Relaxed surfaces of Co3B (Pnma)

Miller indices refer to the conventional cell with roughly a = 5.2 Å, b = 6.6 Å, c = 4.4 Å. A slab's termination, or an adsorbate's site, needn't be the most stable one. Unless it was free, the lattice is the bulk crystal's, which may come from another functional.

A (110) slab (12 B and 36 Co atoms, net moment 53.7 μB), relaxed in r2SCAN:
48
Lattice="4.4033 0 0 0 8.3242 0 0 0 25.1181" pbc="T T F"
B 2.489 1.392 7.116
Co 3.731 8.155 7.165
Co 2.788 3.355 7.524
Co 2.713 5.88 7.544
Co 0.579 1.945 7.557
Co 0.615 4.436 7.611
B 0.392 6.399 7.731
Co 1.54 8.03 8.002
B 4.109 3.029 9.023
Co 2.879 1.419 9.079
Co 3.826 7.479 9.428
Co 3.682 4.966 9.497
Co 1.455 6.005 9.548
Co 1.572 3.486 9.634
Co 0.663 1.235 10.048
B 1.899 7.939 9.98
Co 3.737 2.997 11.035
B 2.44 4.596 11.077
Co 2.834 0.713 11.455
Co 2.847 6.541 11.5
Co 0.649 7.576 11.569
Co 0.568 5.041 11.651
B 0.291 1.193 12.05
Co 1.544 2.793 12.055
Co 2.859 4.568 13.063
B 4.112 6.168 13.069
Co 3.835 2.32 13.467
Co 3.755 8.109 13.549
Co 1.556 0.82 13.619
Co 1.57 6.648 13.663
B 1.963 2.765 14.041
Co 0.667 4.364 14.083
Co 3.741 6.126 15.07
B 2.504 7.746 15.138
Co 2.832 3.875 15.484
Co 2.948 1.356 15.57
Co 0.721 2.395 15.621
Co 0.578 8.206 15.69
Co 1.524 5.942 16.039
B 0.294 4.332 16.095
Co 2.863 7.655 17.117
B 4.011 0.962 17.387
Co 3.789 2.925 17.507
Co 1.69 1.481 17.575
Co 1.615 4.006 17.594
Co 3.824 5.416 17.561
B 1.914 5.969 18.002
Co 0.673 7.53 17.954

A (101) slab (16 B and 48 Co atoms, net moment 70.4 μB), relaxed in r2SCAN:
64
Lattice="6.571 0 0 0 6.7456 0 0 0 26.6179" pbc="T T F"
Co 4.928 0 7.168
Co 3.677 4.652 7.292
Co 6.179 4.652 7.292
Co 1.643 3.237 7.417
B 1.643 1.26 7.741
B 1.643 5.087 7.986
Co 3.631 2.08 8.129
Co 6.226 2.08 8.129
Co 0.411 6.58 8.422
Co 2.874 6.58 8.422
B 4.928 3.65 8.455
B 4.928 0.752 8.971
Co 0.4 4.072 9.422
Co 2.885 4.072 9.422
Co 4.928 5.465 9.423
Co 1.643 1.943 9.635
Co 4.928 2.821 10.278
Co 3.663 0.712 10.542
Co 6.193 0.712 10.542
Co 1.643 6.062 10.56
B 1.643 4.091 11.048
B 1.643 1.1 11.478
Co 3.674 4.961 11.543
Co 6.182 4.961 11.543
Co 0.375 2.668 11.751
Co 2.91 2.668 11.751
B 4.928 6.548 11.84
B 4.928 3.5 12.202
Co 0.396 0.157 12.766
Co 2.89 0.157 12.766
Co 4.928 1.578 12.778
Co 1.643 4.789 12.941
Co 4.928 5.712 13.677
Co 1.643 2.177 13.84
Co 3.681 3.598 13.852
Co 6.175 3.598 13.852
B 1.643 0.255 14.416
B 1.643 3.953 14.778
Co 3.661 1.088 14.867
Co 6.196 1.088 14.867
B 4.928 2.656 15.14
Co 0.389 5.54 15.075
Co 2.897 5.54 15.075
B 4.928 6.409 15.57
Co 0.378 3.043 16.076
Co 2.908 3.043 16.076
Co 4.928 4.439 16.058
Co 1.643 0.934 16.34
Co 4.928 1.812 16.983
Co 1.643 5.036 17.195
Co 3.686 6.429 17.196
Co 6.171 6.429 17.196
B 1.643 3.004 17.647
B 1.643 0.105 18.163
Co 3.697 3.921 18.196
Co 6.16 3.921 18.196
Co 0.345 1.676 18.489
Co 2.94 1.676 18.489
B 4.928 5.414 18.632
B 4.928 2.496 18.877
Co 4.928 0.519 19.201
Co 0.392 5.849 19.326
Co 2.894 5.849 19.326
Co 1.643 3.755 19.45

A (001) slab (12 B and 36 Co atoms, net moment 52.7 μB), relaxed in r2SCAN:
48
Lattice="5.1101 0 0 0 6.571 0 0 0 26.6944" pbc="T T F"
B 4.623 1.643 7.28
Co 0.889 0.326 7.492
Co 0.889 2.959 7.492
Co 2.246 4.928 7.483
Co 3.505 0.344 8.189
Co 3.505 2.941 8.189
Co 5.069 4.928 8.414
B 1.986 1.643 8.582
B 3.204 4.928 9.193
Co 0.175 1.643 9.582
Co 1.653 3.668 9.637
Co 1.653 6.189 9.637
Co 2.654 1.643 10.525
Co 4.157 3.664 10.471
Co 4.157 6.193 10.471
B 0.608 4.928 10.87
B 4.482 1.643 11.423
Co 0.926 0.388 11.813
Co 0.926 2.898 11.813
Co 2.418 4.928 11.766
Co 3.478 0.389 12.672
Co 3.478 2.896 12.672
Co 5.013 4.928 12.762
B 1.922 1.643 13.077
B 3.188 4.928 13.618
Co 0.097 1.643 13.933
Co 1.632 3.675 14.022
Co 1.632 6.182 14.022
Co 2.692 1.643 14.929
Co 4.184 3.673 14.882
Co 4.184 6.183 14.882
B 0.628 4.928 15.271
B 4.502 1.643 15.824
Co 0.953 0.378 16.224
Co 0.953 2.907 16.224
Co 2.456 4.928 16.169
Co 3.457 0.382 17.057
Co 3.457 2.903 17.057
Co 4.935 4.928 17.113
B 1.906 1.643 17.501
B 3.124 4.928 18.113
Co 0.041 1.643 18.28
Co 1.605 3.63 18.505
Co 1.605 6.227 18.505
Co 2.864 1.643 19.211
Co 4.221 3.612 19.202
Co 4.221 6.245 19.202
B 0.487 4.928 19.414

A (010) slab (8 B and 24 Co atoms, net moment 35.1 μB), relaxed in r2SCAN with the first 10 atoms held:
32
Lattice="4.4033 0 0 0 5.1101 0 0 0 25.9094" pbc="T T F"
Co 0.664 1.616 11.548
Co 1.538 4.171 11.548
Co 2.865 0.939 12.328
Co 3.74 3.494 12.328
Co 0.592 0.117 13.581
B 4.136 1.942 13.581
Co 1.609 2.672 13.581
B 2.469 4.497 13.581
Co 2.865 0.939 14.834
Co 3.74 3.494 14.834
Co 0.589 0.107 7.1
B 4.167 1.935 7.142
Co 1.613 2.662 7.1
B 2.438 4.49 7.142
Co 2.854 0.939 8.191
Co 3.751 3.494 8.191
Co 0.67 1.62 9.063
Co 1.532 4.175 9.063
B 1.947 0.61 10.298
Co 2.785 2.437 10.281
B 0.255 3.165 10.298
Co 3.82 4.992 10.281
Co 0.658 1.614 15.601
Co 1.543 4.169 15.601
B 1.884 0.598 16.836
B 0.318 3.153 16.836
Co 2.795 2.453 16.881
Co 3.81 5.008 16.881
Co 0.704 1.642 18.15
Co 1.497 4.198 18.15
Co 2.871 0.956 18.812
Co 3.734 3.511 18.812

A (011) slab (12 B and 36 Co atoms, net moment 54.3 μB), relaxed in r2SCAN:
48
Lattice="5.1101 0 0 0 7.91 0 0 0 24.1493" pbc="T T F"
Co 0.032 1.842 7.276
Co 2.523 5.797 7.276
Co 1.756 0.149 7.415
Co 0.799 4.104 7.415
B 3.145 1.552 7.64
B 4.52 5.507 7.64
Co 3.533 3.649 7.947
Co 4.132 7.604 7.947
Co 1.709 2.293 8.779
Co 0.846 6.248 8.779
B 0.629 0.52 9.029
B 1.926 4.475 9.029
Co 4.183 1.8 9.497
Co 3.482 5.755 9.497
Co 2.479 0.07 9.827
Co 0.076 4.025 9.827
Co 2.72 3.504 10.634
Co 4.945 7.459 10.634
Co 0.966 1.721 11.009
Co 1.59 5.676 11.009
B 4.527 2.976 11.413
B 3.138 6.931 11.413
Co 3.504 1.248 11.748
Co 4.161 5.203 11.748
Co 0.949 3.819 12.401
Co 1.606 7.774 12.401
B 1.972 2.091 12.736
B 0.583 6.046 12.736
Co 3.521 3.346 13.14
Co 4.145 7.301 13.14
Co 0.165 1.564 13.515
Co 2.39 5.519 13.515
Co 2.631 1.042 14.322
Co 5.034 4.997 14.322
Co 1.628 3.267 14.652
Co 0.927 7.222 14.652
B 4.481 0.592 15.12
B 3.184 4.547 15.12
Co 4.264 2.775 15.37
Co 3.401 6.73 15.37
Co 0.978 1.418 16.202
Co 1.577 5.373 16.202
B 0.59 3.516 16.509
B 1.965 7.471 16.509
Co 3.354 0.963 16.734
Co 4.311 4.918 16.734
Co 2.587 3.225 16.874
Co 5.078 7.18 16.874

A (201) slab (20 B and 60 Co atoms, net moment 90 μB), relaxed in r2SCAN:
80
Lattice="6.571 0 0 0 10.1819 0 0 0 24.6772" pbc="T T F"
Co 4.928 1.177 7.128
B 4.928 5.317 7.261
B 1.643 2.797 7.383
Co 3.647 3.644 7.459
Co 6.209 3.644 7.459
Co 4.928 7.381 7.682
Co 0.332 5.895 7.942
Co 2.953 5.895 7.942
Co 3.641 9.451 7.881
Co 6.215 9.451 7.881
Co 0.423 1.531 8.325
Co 2.862 1.531 8.325
B 4.928 2.546 8.533
Co 1.643 8.101 8.479
B 1.643 10.121 8.461
Co 1.643 4.05 8.819
Co 4.928 4.991 9.219
B 4.928 8.933 9.305
B 1.643 6.33 9.461
Co 4.928 0.782 9.694
Co 3.652 7.369 9.712
Co 6.205 7.369 9.712
Co 3.671 3.024 10.082
Co 6.186 3.024 10.082
Co 0.406 9.651 10.115
Co 2.88 9.651 10.115
Co 1.643 1.699 10.519
Co 0.372 5.274 10.651
Co 2.914 5.274 10.651
B 1.643 3.678 10.787
B 4.928 6.231 10.82
Co 1.643 7.695 11.046
Co 4.928 8.904 11.37
B 1.643 0.037 11.647
B 4.928 2.586 11.601
Co 3.667 1.002 11.861
Co 6.189 1.002 11.861
Co 4.928 4.564 11.945
Co 3.692 6.878 12.312
Co 6.165 6.878 12.312
Co 0.406 3.227 12.365
Co 2.879 3.227 12.365
Co 1.643 5.541 12.732
Co 0.382 9.103 12.816
Co 2.904 9.103 12.816
B 4.928 10.068 13.031
B 1.643 7.519 13.076
Co 1.643 1.201 13.307
Co 4.928 2.41 13.631
B 1.643 3.875 13.858
B 4.928 6.427 13.89
Co 3.658 4.831 14.026
Co 6.199 4.831 14.026
Co 4.928 8.406 14.158
Co 3.691 0.454 14.562
Co 6.165 0.454 14.562
Co 0.385 7.081 14.596
Co 2.9 7.081 14.596
Co 0.366 2.736 14.965
Co 2.919 2.736 14.965
Co 1.643 9.323 14.983
B 4.928 3.775 15.217
B 1.643 1.172 15.372
Co 1.643 5.114 15.459
Co 4.928 6.055 15.858
B 1.643 7.559 16.145
Co 4.928 2.004 16.198
B 4.928 10.166 16.216
Co 3.709 8.574 16.352
Co 6.148 8.574 16.352
Co 3.618 4.21 16.736
Co 6.239 4.21 16.736
Co 0.356 0.654 16.796
Co 2.93 0.654 16.796
Co 1.643 2.724 16.995
Co 0.362 6.461 17.218
Co 2.924 6.461 17.218
B 4.928 7.308 17.294
B 1.643 4.788 17.417
Co 1.643 8.928 17.549

A (121) slab (20 B and 60 Co atoms, net moment 88.9 μB), relaxed in r2SCAN:
80
Lattice="6.7456 0 0 -0.9968 9.3642 0 0 0 25.5046" pbc="T T F"
Co 2.203 1.602 7.175
B 2.026 9.185 7.237
B 5.211 8.924 7.418
Co 5.102 6.86 7.615
Co 4.69 0.774 7.703
Co 0.343 8.364 7.798
Co 0.852 3.633 7.948
Co 3.153 5.278 7.952
Co 0.845 6.056 8.269
Co 2.908 7.772 8.269
Co 0.247 1.175 8.408
B 5.65 2.621 8.433
Co 3.628 2.961 8.512
Co 5.488 4.68 8.54
B 1.793 2.328 9.124
Co 2.732 0.511 9.208
B 5.971 6.718 9.362
Co 5.027 8.556 9.391
B 2.217 6.477 9.673
Co 2.149 4.421 9.901
Co 4.91 1.321 10.069
Co 4.165 6.09 10.056
Co 0.786 7.832 10.089
Co 0.156 3.003 10.188
Co 4.659 3.721 10.608
Co 0.011 5.423 10.653
Co 3.076 8.254 10.745
Co 0.689 0.67 10.761
Co 2.723 2.292 10.926
B 2.609 0.254 11.208
Co 5.588 7.508 11.486
B 4.679 9.334 11.461
B 3.06 4.378 11.728
Co 2.166 6.195 11.69
B 6.092 4.079 12.008
Co 6.021 2.04 12.232
Co 1.283 3.667 12.382
Co 4.661 5.471 12.408
Co 4.083 0.635 12.536
Co 0.974 8.249 12.51
Co 1.781 1.316 12.969
Co 3.894 3.066 12.994
Co 0.207 5.843 13.096
Co 3.585 7.647 13.122
Co 5.593 9.274 13.273
B 5.522 7.235 13.496
Co 2.702 5.12 13.815
B 1.808 6.937 13.777
B 0.189 1.98 14.044
Co 6.025 3.806 14.018
B 3.256 1.696 14.296
Co 2.145 9.022 14.578
Co 5.176 1.28 14.743
Co 1.792 3.06 14.759
Co 4.857 5.891 14.852
Co 0.209 7.594 14.896
Co 4.712 8.312 15.317
Co 0.955 0.63 15.436
Co 4.081 3.483 15.415
Co 0.703 5.225 15.449
Co 2.719 6.893 15.604
B 2.651 4.837 15.832
Co -0.159 2.759 16.113
B 5.643 4.596 16.142
Co 3.133 1.439 16.296
B 3.075 8.987 16.38
Co -0.621 6.634 16.965
Co 1.24 8.353 16.992
Co 5.617 0.775 17.097
B -0.782 8.694 17.072
Co 1.96 3.543 17.236
Co 4.023 5.258 17.235
Co 1.715 6.037 17.552
Co 4.016 7.682 17.557
Co 4.525 2.951 17.706
Co 1.175 1.177 17.802
Co -0.234 4.454 17.889
B 6.403 2.39 18.087
Co 3.662 0.348 18.33
B 2.842 2.13 18.267

A (111) slab (16 B and 48 Co atoms, net moment 72.3 μB), relaxed in r2SCAN:
64
Lattice="6.7456 0 0 2.8744 7.3693 0 0 0 25.7613" pbc="T T F"
Co 7.582 2.384 7.258
Co 5.073 5.255 7.416
Co 0.782 0.002 7.461
B 5.932 3.465 7.718
Co 5.499 1.345 7.823
B 2.309 3.493 8.136
Co 7.517 4.759 8.112
B 8.519 6.705 8.26
Co 6.516 6.993 8.295
Co 4.198 3.14 8.739
Co 3.092 5.312 8.7
Co 2.291 1.522 8.939
B 4.661 6.631 8.995
Co 6.676 2.713 9.523
Co 5.621 4.942 9.654
Co 0.192 0.284 9.798
Co 4.67 1.048 10.028
Co 2.134 3.719 10.208
Co 7.808 5.997 10.238
Co 5.569 7.194 10.714
B 3.059 2.025 10.814
Co 4.654 3.303 11.134
Co 3.553 5.584 11.071
B 6.086 1.861 11.238
B 5.489 5.352 11.634
Co 1.282 1.605 11.666
Co 6.954 3.909 11.663
B 8.548 5.158 11.973
Co 8.915 7.368 12.046
Co 3.906 1.215 12.456
Co 2.688 3.424 12.547
Co 6.958 6.14 12.784
Co 4.655 6.908 12.977
Co 6.051 2.255 13.214
Co 4.833 4.464 13.305
Co 2.699 5.68 13.715
B 6.937 0.521 13.788
B 3.25 0.327 14.127
Co 1.785 1.77 14.098
Co 7.458 4.074 14.095
B 2.653 3.817 14.524
Co 4.085 2.376 14.627
Co 5.186 0.095 14.69
B 5.68 3.653 14.948
Co 6.045 5.854 15.047
Co 3.806 7.051 15.523
Co 6.606 1.96 15.553
Co 4.069 4.631 15.734
Co 8.547 5.394 15.964
Co 3.118 0.736 16.108
Co 2.063 2.965 16.239
Co 6.448 4.156 16.822
B 6.952 6.417 16.767
Co 4.541 2.539 17.022
Co 5.648 0.366 17.061
Co 5.097 6.055 17.466
B 3.094 6.343 17.501
Co 1.222 0.92 17.649
B 6.43 2.185 17.626
Co 3.241 4.333 17.939
B 2.807 2.214 18.043
Co 3.667 0.424 18.345
Co 7.957 5.677 18.3
Co 7.902 3.295 18.503

A (021) slab (16 B and 48 Co atoms, net moment 72.2 μB), relaxed in r2SCAN:
64
Lattice="5.1101 0 0 0 10.988 0 0 0 24.4509" pbc="T T F"
Co 1.712 1.57 7.071
Co 4.086 1.009 7.534
Co 0.013 3.222 7.527
B 1.943 8.75 7.638
B 3.111 2.874 7.734
Co 0.864 10.431 7.759
Co 0.222 7.915 8.086
Co 3.598 9.663 8.165
Co 0.9 5.405 8.269
Co 2.652 7.133 8.554
B 0.597 1.411 8.733
Co 3.476 4.715 8.679
Co 1.681 3.142 9.06
B 4.499 6.408 9.093
Co 2.394 0.599 9.32
Co 4.126 2.455 9.582
Co 1.653 9.12 9.67
Co 4.985 10.894 9.913
B 1.924 5.101 9.991
Co 4.166 8.419 10.156
Co 0.949 6.891 10.315
Co 0.075 4.457 10.546
B 3.175 10.162 10.49
Co 3.453 6.203 10.822
Co 0.928 1.865 10.961
Co 2.669 3.65 11.202
B 0.606 8.862 11.411
Co 3.492 1.165 11.495
B 4.495 2.953 11.74
Co 1.607 10.629 11.683
Co 2.421 8.179 11.947
Co 4.181 9.927 12.2
Co 1.626 5.592 12.251
Co 4.976 7.339 12.504
B 1.94 1.577 12.711
Co 4.162 4.889 12.768
Co 0.937 3.365 12.956
B 3.161 6.656 13.04
Co 0.114 0.88 13.249
Co 3.483 2.665 13.49
Co 0.898 9.316 13.629
Co 2.63 0.073 13.905
B 0.619 5.356 13.961
Co 3.504 8.627 14.136
Co 1.611 7.1 14.295
Co 2.43 4.624 14.538
B 4.479 10.417 14.46
Co 4.208 6.398 14.781
Co 1.57 2.075 14.868
Co 4.949 3.931 15.131
Co 4.236 1.388 15.391
B 1.944 9.11 15.358
B 3.152 3.119 15.718
Co 0.921 10.803 15.772
Co 0.096 8.385 15.897
Co 3.455 10.113 16.182
Co 1.043 5.855 16.286
Co 2.777 7.603 16.364
B 0.556 1.656 16.717
Co 3.419 5.087 16.692
B 4.498 6.769 16.813
Co 2.568 1.308 16.924
Co 1.531 3.521 16.917
Co 4.267 2.961 17.38
